Relaxed structures: I4/mcm BaTe2(112) on P4mm BaTiO3(110)

1 cell of BaTe2(112) on 3 of BaTiO3(110), with [11-1] along [1-11]; the film is strained by +2.2% and −3.5% in the plane and +0.3% along its normal. The learned potential PET-MAD placed the film on the substrate, for up to three pairs of terminations. DFT then relaxed up to 6 Å on each side of the interface, with the rest of the substrate held and the rest of the film rigid, and the same atoms of each slab alone.

The interface (35 Ba, 63 O, 28 Te and 21 Ti atoms), relaxed in r2SCAN+rVV10:
147
Lattice="4.0379 5.6231 0 -8.0758 5.6231 0 0 0 56" pbc="T T F"
O -6.103 7.019 6.58
O -2.065 7.019 6.58
O 1.973 7.019 6.58
Ba -4.04 5.618 7.602
Ba -0.002 5.618 7.602
Ba -4.04 11.241 7.602
Ti -1.979 2.592 7.844
O -4.111 2.929 7.763
O -0.074 2.929 7.763
Ti -6.017 8.215 7.844
Ti -1.979 8.215 7.844
O -4.111 8.552 7.763
O -6.12 4.353 9.087
O -2.082 4.353 9.087
O 1.956 4.353 9.087
O -2.053 1.456 9.251
O -6.091 7.079 9.251
O -2.053 7.079 9.251
Ba 0.016 2.79 10.6
Ti -5.972 5.542 10.557
Ti -1.935 5.542 10.557
Ti 2.103 5.542 10.557
O -4.129 5.612 10.555
O -0.091 5.612 10.555
O 3.947 5.612 10.555
Ba -4.022 8.413 10.6
Ba 0.016 8.413 10.6
O -2.063 4.217 11.983
O 1.974 4.217 11.983
O -6.101 7.029 11.983
O -2.063 7.029 11.983
O 1.974 7.029 11.983
O -2.063 9.841 11.983
Ti -1.951 2.812 13.389
O -0.085 2.812 13.389
Ba -8.063 5.623 13.389
Ba -4.025 5.623 13.389
Ba 0.013 5.623 13.389
Ti -5.989 8.435 13.389
O -4.123 8.435 13.389
Ti -1.951 8.435 13.389
O -0.085 8.435 13.389
O -2.063 4.217 14.794
O 1.974 4.217 14.794
O -6.101 7.029 14.794
O -2.063 7.029 14.794
O 1.974 7.029 14.794
O -2.063 9.841 14.794
Ba -4.025 2.812 16.2
Ba 0.013 2.812 16.2
Ti -5.989 5.623 16.2
O -4.123 5.623 16.2
Ti -1.951 5.623 16.2
O -0.085 5.623 16.2
Ti 2.087 5.623 16.2
O 3.953 5.623 16.2
Ba -4.025 8.435 16.2
O -2.063 4.217 17.606
O 1.974 4.217 17.606
O -6.101 7.029 17.606
O -2.063 7.029 17.606
O 1.974 7.029 17.606
O -2.063 9.841 17.606
Ti -1.951 2.812 19.012
O -0.085 2.812 19.012
Ba -8.063 5.623 19.012
Ba -4.025 5.623 19.012
Ba 0.013 5.623 19.012
Ti -5.989 8.435 19.012
O -4.123 8.435 19.012
Ti -1.951 8.435 19.012
O -0.085 8.435 19.012
O 1.969 4.211 20.415
O -6.099 7.038 20.399
O 1.969 7.052 20.378
O -2.057 9.859 20.41
O -2.07 4.234 20.458
O -2.075 7.072 20.457
Ba -4.019 2.823 21.783
Ba 0.014 2.821 21.795
Ti 2.114 5.545 21.814
O -4.139 5.648 21.839
O -0.107 5.649 21.849
O 3.959 5.612 21.805
Ti -5.971 5.66 21.779
Ti -1.959 5.62 21.895
Ba -4.028 8.42 21.856
O -2.026 1.439 23.142
O -6.101 4.256 23.212
O 1.969 4.34 23.233
O -6.161 7.027 23.154
O -2.101 4.313 23.323
O -2.078 6.976 23.381
Ti -1.923 2.665 24.476
O -0.07 2.914 24.544
Ti -1.907 8.605 24.514
O -4.077 2.852 24.572
Ba 0.058 5.642 24.632
O -4.187 8.389 24.59
Ti -6.054 8.193 24.677
Ba -4.061 11.174 24.712
Ba -4.031 5.654 24.945
O -6.217 6.92 25.842
O -2.066 1.569 25.889
O -2.077 9.594 25.977
Te 1.914 4.336 27.384
Te -1.444 5.528 27.858
Ba -2.659 2.093 28.249
Ba -6.694 4.806 28.241
Te -3.81 6.933 28.345
Te 0.815 2.52 29.161
Te -4.351 4.137 30.694
Ba -0.89 4.596 31.544
Te 1.943 6.808 31.621
Te -3.803 10.883 31.628
Ba -4.905 7.43 31.652
Te -1.496 7.976 32.512
Te 1.5 3.699 34.06
Te -1.998 4.887 34.984
Te -4.305 6.412 34.963
Ba 0.893 7.069 34.965
Ba -3.169 9.862 34.984
Te 0.26 1.987 35.883
Te -0.782 8.956 37.431
Te 1.489 6.046 38.334
Ba -5.426 6.703 38.336
Ba -1.413 3.873 38.355
Te -4.28 10.144 38.355
Te -2.022 7.244 39.254
Te 0.974 2.967 40.802
Te -2.524 4.155 41.726
Te -4.831 5.68 41.705
Ba 0.368 6.337 41.707
Ba -3.694 9.13 41.726
Te -0.266 1.255 42.625
Te -1.307 8.224 44.173
Ba -1.922 3.175 45.096
Te 0.99 5.355 45.062
Ba -5.941 5.978 45.095
Te -4.803 9.4 45.075
Te -2.521 6.524 46.029
Te 0.445 2.278 47.602
Ba -0.03 5.741 48.346
Ba -4.174 8.546 48.357
Te -2.988 3.541 48.494
Te -5.322 5.076 48.51
Te -0.77 0.557 49.416

The strained slab of I4/mcm BaTe2(112) alone (14 Ba and 28 Te atoms), relaxed in r2SCAN+rVV10:
42
Lattice="4.0379 5.6231 0 -8.0758 5.6231 0 0 0 35.84" pbc="T T F"
Te 2.012 4.554 6.922
Te -1.357 5.717 7.678
Ba -2.595 2.247 7.885
Ba -6.798 4.79 7.913
Te -3.866 6.977 7.887
Te 0.862 2.695 8.652
Te -4.332 4.202 10.24
Ba -0.849 4.709 11.097
Te 1.995 6.917 11.18
Ba -4.897 7.508 11.19
Te -3.774 10.96 11.187
Te -1.47 8.066 12.085
Te 1.526 3.789 13.634
Te -4.279 6.502 14.536
Ba 0.919 7.16 14.539
Te -1.972 4.977 14.557
Ba -3.143 9.953 14.558
Te 0.286 2.077 15.456
Te -4.793 3.423 17.005
Ba -1.387 3.963 17.929
Te 1.515 6.136 17.907
Ba -5.4 6.794 17.91
Te -4.254 10.235 17.928
Te -1.996 7.334 18.827
Te 1 3.057 20.376
Te -2.498 4.245 21.3
Te -4.805 5.77 21.278
Ba 0.394 6.428 21.281
Ba -3.668 9.221 21.3
Te -0.24 1.345 22.198
Te -1.281 8.314 23.747
Te 1.016 5.446 24.636
Te -4.777 9.49 24.649
Ba -1.896 3.265 24.669
Ba -5.915 6.068 24.669
Te -2.495 6.614 25.602
Te 0.471 2.368 27.176
Ba -0.004 5.831 27.92
Ba -4.148 8.637 27.931
Te -2.962 3.631 28.068
Te -5.296 5.166 28.084
Te -0.744 0.648 28.989
